Relaxed structures from a DFT study of Mn at the coincidence interface of Cu(111) with N-terminated wurtzite AlN(000-1)

They can include metastable forms and reference structures, such as a clean host or a free molecule. Learned potentials proposed many of the starting structures, and made any amorphous part.

A slab (Al36Cu87MnN36, net moment 1.1 μB), relaxed in r2SCAN with the first 31 atoms held:
160
Lattice="8.849 2.1896 0 -6.3207 6.5687 0 0 0 35.87" pbc="T T F"
N 1.267 1.196 14.029
N 4.219 1.945 14.029
N 7.164 2.667 14.021
N -0.851 3.387 14.015
N 2.095 4.127 14.029
N 5.051 4.865 14.015
N -2.94 5.584 14.015
N -0.003 6.316 14.021
N 2.949 7.043 14.021
Al 0.829 2.896 14.648
Al 3.787 3.656 14.648
Al -3.355 7.284 14.648
Al -4.211 4.38 14.658
Al 6.729 4.367 14.658
Al -1.257 5.089 14.658
Al 1.676 5.836 14.672
Al -0.412 8.021 14.672
Al 2.525 8.737 14.672
Cu -0.004 0.984 17.049
Cu 6.314 3.134 16.995
Cu -1.249 3.168 16.955
Cu -2.552 5.348 16.955
Cu 0.017 5.346 16.995
Cu 2.546 5.334 17.049
Cu 5.061 5.319 16.955
Cu -5.071 5.355 16.995
Cu -1.282 7.519 17.049
Cu 1.263 7.531 16.978
Cu 2.513 0.97 17.111
Cu 3.792 3.136 17.111
Cu 1.276 3.161 17.111
Mn 1.282 7.525 5.234
N 0.821 2.915 6.502
N 1.65 5.918 6.465
N -0.355 7.998 6.46
N 2.45 8.691 6.465
N 4.616 6.564 6.561
N 3.779 3.646 6.686
N -3.386 7.29 6.686
N 6.725 4.368 6.753
N -1.278 5.107 6.754
Al 1.169 1.216 6.942
Al 2.02 4.167 6.942
Al 4.289 1.914 7.017
Al -0.79 3.379 7.079
Al 5.026 4.932 7.094
Al -3.016 5.536 7.094
Al 2.997 7.031 7.125
Al 7.157 2.655 7.173
Al 0 6.327 7.173
N 1.255 1.187 8.953
N 4.225 1.933 8.969
N -0.85 3.396 9.027
N 2.108 4.146 8.953
N 5.056 4.849 9.034
N -2.945 5.591 9.033
N 2.941 7.047 9.041
N 7.16 2.66 9.059
N 0 6.32 9.06
Al 0.858 2.903 9.527
Al 2.939 0.729 9.562
Al 3.777 3.637 9.562
Al 6.738 4.373 9.611
Al -1.268 5.095 9.611
Al 1.694 5.822 9.606
Al -6.31 6.559 9.606
Al 4.632 6.56 9.59
Al -0.431 8.02 9.628
N 0.847 2.905 11.485
N 3.785 3.636 11.499
N 6.738 4.368 11.523
N -1.262 5.096 11.523
N 1.686 5.825 11.522
N 4.635 6.562 11.513
N -3.371 7.295 11.499
N -0.428 8.019 11.53
N 2.529 8.751 11.522
Al 1.266 1.209 12.098
Al 4.207 1.94 12.107
Al 7.163 2.667 12.105
Al -0.838 3.389 12.088
Al 2.102 4.12 12.098
Al 5.05 4.857 12.09
Al -2.949 5.589 12.09
Al 0 6.312 12.105
Al 2.951 7.046 12.101
Cu -0.01 2.427 19.12
Cu 5.068 2.408 19.133
Cu 7.58 2.411 19.11
Cu -3.805 4.604 19.06
Cu -1.266 4.618 19.06
Cu 1.264 4.627 19.134
Cu 3.799 4.611 19.121
Cu 6.325 4.603 19.059
Cu -5.076 6.792 19.133
Cu -2.533 6.789 19.121
Cu 0.005 6.802 19.111
Cu 2.518 6.804 19.111
Cu 2.526 2.419 19.166
Cu -2.535 3.875 21.114
Cu -1.278 1.68 21.159
Cu 1.249 1.683 21.188
Cu 3.792 1.678 21.188
Cu 6.319 1.68 21.186
Cu -0.013 3.881 21.166
Cu 2.523 3.884 21.189
Cu 5.058 3.876 21.165
Cu -3.802 6.057 21.164
Cu -1.263 6.06 21.16
Cu 1.259 6.071 21.187
Cu 3.785 6.074 21.159
Cu 2.515 8.253 21.186
Cu -0.02 0.951 23.248
Cu 2.515 0.951 23.236
Cu -1.282 3.143 23.201
Cu 3.788 3.143 23.235
Cu 6.312 3.137 23.244
Cu 1.253 3.15 23.237
Cu -5.073 5.336 23.245
Cu -2.532 5.327 23.201
Cu -0.004 5.339 23.246
Cu 2.521 5.346 23.248
Cu 5.05 5.341 23.2
Cu -1.265 7.516 23.248
Cu 1.254 7.524 23.266
Cu -0.036 2.412 25.27
Cu 2.516 2.409 25.291
Cu 5.051 2.398 25.31
Cu 7.565 2.388 25.344
Cu -3.792 4.614 25.265
Cu -1.267 4.578 25.267
Cu 1.258 4.609 25.312
Cu 3.796 4.616 25.269
Cu 6.289 4.599 25.265
Cu -5.081 6.787 25.311
Cu -2.532 6.764 25.27
Cu 0.008 6.791 25.347
Cu 2.503 6.804 25.346
Cu -1.389 1.639 27.307
Cu 3.778 1.599 27.302
Cu 1.189 1.715 27.302
Cu -2.539 3.864 27.312
Cu 2.584 3.901 27.301
Cu -1.188 5.973 27.309
Cu 3.807 6.172 27.307
Cu 0.042 3.845 27.359
Cu 5.002 3.83 27.357
Cu -3.813 6.108 27.358
Cu 6.266 1.635 27.516
Cu 1.309 6.038 27.517
Cu 2.502 8.301 27.513
Cu -0.283 1.996 29.323
Cu 6.056 4.625 29.35
Cu -3.645 4.796 29.349
Cu 3.564 5.036 29.322
Cu -2.047 6.752 29.325
Cu 2.05 1.007 29.372
Cu 3.969 2.698 29.372
Cu 1.542 3.513 29.372
Cu -1.177 4.357 29.35

A slab (Al36Cu88MnN36, net moment 1.1 μB), relaxed in r2SCAN with the first 31 atoms held:
161
Lattice="8.849 2.1896 0 -6.3207 6.5687 0 0 0 35.87" pbc="T T F"
N 1.267 1.196 14.029
N 4.219 1.945 14.029
N 7.164 2.667 14.021
N -0.851 3.387 14.015
N 2.095 4.127 14.029
N 5.051 4.865 14.015
N -2.94 5.584 14.015
N -0.003 6.316 14.021
N 2.949 7.043 14.021
Al 0.829 2.896 14.648
Al 3.787 3.656 14.648
Al -3.355 7.284 14.648
Al -4.211 4.38 14.658
Al 6.729 4.367 14.658
Al -1.257 5.089 14.658
Al 1.676 5.836 14.672
Al -0.412 8.021 14.672
Al 2.525 8.737 14.672
Cu -0.004 0.984 17.049
Cu 6.314 3.134 16.995
Cu -1.249 3.168 16.955
Cu -2.552 5.348 16.955
Cu 0.017 5.346 16.995
Cu 2.546 5.334 17.049
Cu 5.061 5.319 16.955
Cu -5.071 5.355 16.995
Cu -1.282 7.519 17.049
Cu 1.263 7.531 16.978
Cu 2.513 0.97 17.111
Cu 3.792 3.136 17.111
Cu 1.276 3.161 17.111
Mn -4.641 6.094 5.233
N -4.232 4.438 6.46
N -6.234 6.521 6.464
N -3.433 7.214 6.465
N -0.418 7.998 6.501
N 0.846 2.891 6.561
N 3.792 3.625 6.686
N 6.747 4.356 6.686
N -1.266 5.083 6.753
N 1.693 5.815 6.753
Al 4.22 1.843 6.942
Al 7.2 2.579 6.941
Al 5.036 4.933 7.016
Al 1.251 1.256 7.126
Al -0.768 3.364 7.094
Al 2.054 4.062 7.095
Al -0.015 6.37 7.077
Al -2.961 5.581 7.173
Al 2.96 7.047 7.172
N 1.265 1.199 9.043
N 4.193 1.929 8.953
N 7.183 2.667 8.951
N -0.85 3.397 9.034
N 2.11 4.13 9.035
N 5.051 4.869 8.968
N 0.001 6.309 9.025
N -2.955 5.585 9.06
N 2.953 7.046 9.059
Al 5.894 1.466 9.525
Al 2.95 0.732 9.608
Al 8.841 2.19 9.606
Al 0.842 2.907 9.595
Al 3.799 3.629 9.562
Al 6.737 4.355 9.558
Al -1.259 5.097 9.611
Al 1.681 5.825 9.614
Al 4.636 6.551 9.625
N 0.841 2.908 11.52
N 3.795 3.639 11.499
N 6.733 4.364 11.492
N -1.262 5.097 11.523
N 1.684 5.829 11.526
N 4.636 6.556 11.527
N -3.368 7.292 11.526
N -0.424 8.023 11.481
N 2.522 8.75 11.522
Al 1.263 1.205 12.105
Al 4.222 1.94 12.098
Al 7.154 2.665 12.094
Al -0.85 3.388 12.09
Al 2.107 4.125 12.1
Al 5.056 4.852 12.097
Al -2.944 5.586 12.1
Al -0.002 6.323 12.094
Al 2.946 7.047 12.105
Cu -0.009 2.426 19.12
Cu 5.068 2.409 19.133
Cu 7.581 2.412 19.109
Cu -3.803 4.605 19.063
Cu -1.267 4.618 19.063
Cu 1.264 4.627 19.133
Cu 3.799 4.612 19.121
Cu 6.326 4.605 19.063
Cu -5.075 6.793 19.132
Cu -2.533 6.79 19.121
Cu 0.005 6.802 19.11
Cu 2.52 6.804 19.11
Cu 2.526 2.42 19.165
Cu -2.535 3.874 21.125
Cu -1.278 1.681 21.159
Cu 1.25 1.683 21.188
Cu 3.792 1.68 21.189
Cu 6.319 1.68 21.183
Cu -0.012 3.879 21.164
Cu 2.523 3.882 21.189
Cu 5.056 3.876 21.165
Cu -3.8 6.058 21.164
Cu -1.264 6.059 21.16
Cu 1.259 6.071 21.183
Cu 3.787 6.072 21.16
Cu 2.516 8.252 21.182
Cu -0.017 0.952 23.242
Cu 2.514 0.951 23.24
Cu -1.278 3.143 23.21
Cu 3.789 3.141 23.239
Cu 6.312 3.139 23.24
Cu 1.255 3.15 23.239
Cu -5.071 5.336 23.242
Cu -2.535 5.33 23.211
Cu -0.005 5.337 23.242
Cu 2.522 5.343 23.242
Cu 5.049 5.338 23.211
Cu -1.267 7.516 23.242
Cu 1.255 7.523 23.258
Cu -0.013 2.412 25.276
Cu 2.516 2.409 25.297
Cu 5.053 2.401 25.312
Cu 7.575 2.397 25.326
Cu -3.801 4.602 25.273
Cu -1.275 4.594 25.273
Cu 1.254 4.612 25.313
Cu 3.784 4.6 25.277
Cu 6.304 4.6 25.271
Cu -5.079 6.784 25.314
Cu -2.542 6.785 25.28
Cu -0.004 6.796 25.33
Cu 2.505 6.793 25.329
Cu -1.299 1.677 27.308
Cu 1.234 1.681 27.338
Cu 3.786 1.656 27.339
Cu -2.539 3.863 27.328
Cu -0.015 3.853 27.346
Cu 2.532 3.88 27.338
Cu 5.038 3.875 27.346
Cu -1.266 6.032 27.315
Cu 3.793 6.074 27.311
Cu -3.792 6.055 27.353
Cu 6.302 1.708 27.454
Cu 1.227 6.034 27.458
Cu 2.547 8.235 27.457
Cu 2.438 0.939 29.336
Cu -0.145 1.123 29.327
Cu 3.834 3.079 29.335
Cu 1.279 3.216 29.335
Cu -3.826 4.574 29.308
Cu -1.266 4.61 29.308
Cu 6.33 4.567 29.308
Cu 2.729 5.359 29.328
Cu -1.356 7.316 29.328
Cu 1.25 7.521 29.381
